Relaxed point defects in Lu2Ti2N3 (R-3m)

Each is one defect in a periodic cell, named by the atoms that it adds and removes. Nearby atoms may have rearranged, and its site needn't be the most stable one. Unless it was free, the lattice is the bulk crystal's, which may come from another functional.

O in place of one N atom (Lu18N26OTi18), relaxed in r2SCAN:
63
Lattice="-1.5942 -0.9204 -10.2542 11.1594 0.9204 10.2542 27.1013 -6.4429 20.5083" pbc="T T T"
Ti 1.603 -0.924 -6.332
N 6.382 -1.838 -2.824
Lu 4.782 -0.921 -1.373
Lu 7.953 -0.931 -1.401
N 7.98 -2.746 0.001
O 0 0 0
N 3.171 0 -0.001
N 6.394 0 0.001
Lu 9.566 -1.862 1.403
Lu 6.378 -1.84 1.372
N 12.755 -3.681 2.837
N 4.783 -0.92 2.839
N 7.979 -0.916 2.829
N 11.155 -0.916 2.829
Ti 11.168 -2.765 3.926
Ti 14.349 -2.761 3.92
Ti 6.371 -0.002 3.926
Ti 9.566 0.001 3.92
Ti 17.541 -4.598 6.328
Ti 12.752 -1.85 6.328
Ti 9.564 -1.85 6.332
Ti 15.94 -1.842 6.334
N 15.941 -3.689 7.431
N 19.129 -3.682 7.415
N 11.158 -0.914 7.425
N 14.341 -0.918 7.431
Lu 22.319 -5.523 8.883
Lu 14.348 -2.761 8.88
Lu 17.535 -2.761 8.881
Lu 20.724 -2.761 8.883
Lu 12.771 -0.011 8.851
N 20.724 -4.602 10.253
N 12.745 -1.825 10.254
N 15.942 -1.841 10.255
Lu 15.942 -3.682 11.626
Lu 19.131 -3.682 11.627
Lu 22.319 -3.682 11.629
Lu 14.348 -0.92 11.626
Lu 23.895 -6.432 11.657
N 22.326 -5.525 13.077
N 25.509 -5.529 13.083
N 17.537 -2.761 13.093
N 20.726 -2.754 13.077
Ti 20.726 -4.601 14.174
Ti 23.914 -4.593 14.18
Ti 27.103 -4.593 14.176
Ti 19.126 -1.845 14.18
Ti 27.1 -6.444 16.589
Ti 30.295 -6.441 16.582
Ti 22.318 -3.682 16.588
Ti 25.498 -3.678 16.583
N 25.512 -5.527 17.68
N 28.688 -5.527 17.679
N 31.883 -5.523 17.669
N 23.911 -2.762 17.671
Lu 27.101 -4.581 19.105
Lu 30.289 -4.603 19.136
N 25.516 -3.697 20.508
N 28.687 -3.697 20.508
Lu 28.714 -5.512 21.91
Lu 31.885 -5.522 21.881
N 30.284 -4.605 23.332
Ti 35.064 -5.519 26.841
